Relaxed structures: Im-3m Na(111) on Fm-3m PtIn2(111)

4 cells of Na(111) on 7 of PtIn2(111), with [01-1] along [2-31]; the film is strained by +1.0% and +1.0% in the plane and −0.3% along its normal. The learned potential PET-MAD placed the film on the substrate, for up to three pairs of terminations. DFT then relaxed up to 6 Å on each side of the interface, with the rest of the substrate held and the rest of the film rigid, and the same atoms of each slab alone.

The interface (In56Na40Pt28), relaxed in r2SCAN+rVV10:
124
Lattice="-2.2581 11.7332 0 -9.0322 -7.8221 0 0 0 38.4" pbc="T T F"
In -9.027 -5.214 7.122
In -6.769 -1.303 7.122
In -2.253 -1.303 7.122
In -9.027 2.608 7.122
In -4.511 2.608 7.122
In -6.769 6.519 7.122
In -2.253 6.519 7.122
Pt -6.769 -3.911 7.957
Pt -9.027 0 7.957
Pt -4.511 0 7.957
Pt -11.285 3.911 7.957
Pt -6.769 3.911 7.957
Pt -2.253 3.911 7.957
Pt -4.511 7.822 7.957
In -9.027 -2.606 8.883
In -4.511 -2.606 8.883
In -6.769 1.305 8.883
In -2.253 1.305 8.883
In -9.027 5.216 8.883
In -4.511 5.216 8.883
In -2.253 9.127 8.883
In -9.029 -7.82 10.723
In -6.771 -3.909 10.723
In -9.029 0.002 10.723
In -4.513 0.002 10.723
In -6.771 3.913 10.723
In -2.255 3.913 10.723
In -4.513 7.824 10.723
Pt -9.032 -2.607 11.64
Pt -4.516 -2.607 11.64
Pt -6.774 1.304 11.64
Pt -2.258 1.304 11.64
Pt -9.032 5.215 11.64
Pt -4.516 5.215 11.64
Pt -2.258 9.126 11.64
In -9.032 -5.215 12.562
In -6.774 -1.304 12.562
In -2.258 -1.304 12.562
In -9.032 2.607 12.562
In -4.516 2.607 12.562
In -6.774 6.518 12.562
In -2.258 6.518 12.562
In -9.032 -2.607 14.405
In -4.516 -2.607 14.405
In -6.774 1.304 14.405
In -2.258 1.304 14.405
In -9.032 5.215 14.405
In -4.516 5.215 14.405
In -2.258 9.126 14.405
Pt -9.025 -5.219 15.312
Pt -6.786 -1.308 15.312
Pt -2.236 -1.323 15.313
Pt -9.021 2.604 15.315
Pt -4.499 2.623 15.315
Pt -6.767 6.516 15.314
Pt -2.251 6.515 15.331
In -4.503 -0.009 16.144
In -6.758 -3.917 16.256
In -9.031 -0.006 16.279
In -11.282 3.904 16.259
In -6.76 3.897 16.262
In -2.236 3.909 16.279
In -4.504 7.799 16.281
In -9.008 -5.203 18.035
In -9.05 2.614 18.04
In -6.77 6.489 18.04
In -6.814 -1.315 18.054
In -2.229 -1.34 18.054
In -4.503 2.645 18.058
In -2.258 6.512 18.08
Pt -4.519 -0.005 18.83
Pt -6.761 -3.916 19.047
Pt -0.009 0.013 19.053
Pt -9.096 0.057 19.085
Pt -6.784 3.89 19.058
Pt -2.182 3.921 19.084
Pt -4.539 7.736 19.088
In -4.476 -2.545 19.744
In -6.735 1.242 19.748
In -2.323 1.299 19.739
In -9.025 5.216 19.804
In -8.967 -2.516 19.858
In -4.461 5.118 19.872
In -2.365 9.142 19.866
Na -9.02 -5.148 21.223
Na -9.086 2.578 21.229
Na -6.714 6.481 21.231
Na -2.245 6.527 21.54
Na -4.519 -0.01 21.683
Na -6.551 -3.027 21.996
Na -0.867 -0.242 22.021
Na -6.1 3.272 22.007
Na -4.71 8.692 22.346
Na -8.168 -0.253 22.387
Na -2.887 3.308 22.363
Na -9.01 5.215 23.442
Na -9.005 -3.575 24.432
Na -10.425 1.805 24.441
Na -5.308 5.715 24.417
Na -4.435 0.047 24.729
Na -5.458 -3.343 25.419
Na -6.903 2.555 25.436
Na -1.042 0.851 25.457
Na -2.213 6.532 25.618
Na -7.858 -0.635 26.761
Na -3.342 3.277 26.761
Na -8.987 5.232 26.761
Na -4.471 9.143 26.761
Na -8.988 -3.891 27.996
Na -4.472 0.02 27.996
Na -10.117 1.975 27.996
Na -5.601 5.886 27.996
Na -5.602 -3.235 29.314
Na -1.086 0.676 29.314
Na -6.731 2.631 29.314
Na -2.215 6.542 29.314
Na -7.864 -0.622 30.285
Na -3.348 3.289 30.285
Na -8.993 5.244 30.285
Na -4.477 9.155 30.285
Na -8.99 -3.875 31.434
Na -4.473 0.036 31.434
Na -10.119 1.991 31.434
Na -5.603 5.902 31.434

The strained slab of Im-3m Na(111) alone (Na40), relaxed in r2SCAN+rVV10:
40
Lattice="-2.2581 11.7332 0 -9.0322 -7.8221 0 0 0 24" pbc="T T F"
Na -8.834 -4.009 6.776
Na -4.467 -0.006 6.786
Na -10.047 2.159 6.787
Na -5.806 5.929 6.765
Na -2.229 6.537 7.817
Na -1.114 0.679 8.091
Na -6.68 2.639 8.106
Na -5.585 -3.182 8.168
Na -7.904 -0.622 8.861
Na -3.319 3.326 8.868
Na -8.992 5.24 8.943
Na -4.422 9.13 8.893
Na -8.991 -3.883 10.249
Na -4.468 0.025 10.249
Na -5.599 5.888 10.238
Na -10.107 1.985 10.252
Na -2.213 6.534 11.46
Na -5.604 -3.244 11.616
Na -1.077 0.667 11.574
Na -6.723 2.638 11.576
Na -7.853 -0.632 12.562
Na -3.337 3.279 12.562
Na -8.982 5.235 12.562
Na -4.466 9.146 12.562
Na -8.983 -3.888 13.796
Na -4.467 0.023 13.796
Na -10.112 1.978 13.796
Na -5.596 5.889 13.796
Na -5.598 -3.233 15.114
Na -1.082 0.678 15.114
Na -6.727 2.634 15.114
Na -2.211 6.545 15.114
Na -7.86 -0.62 16.085
Na -3.344 3.292 16.085
Na -8.989 5.247 16.085
Na -4.473 9.158 16.085
Na -8.985 -3.873 17.235
Na -4.469 0.039 17.235
Na -10.114 1.994 17.235
Na -5.598 5.905 17.235
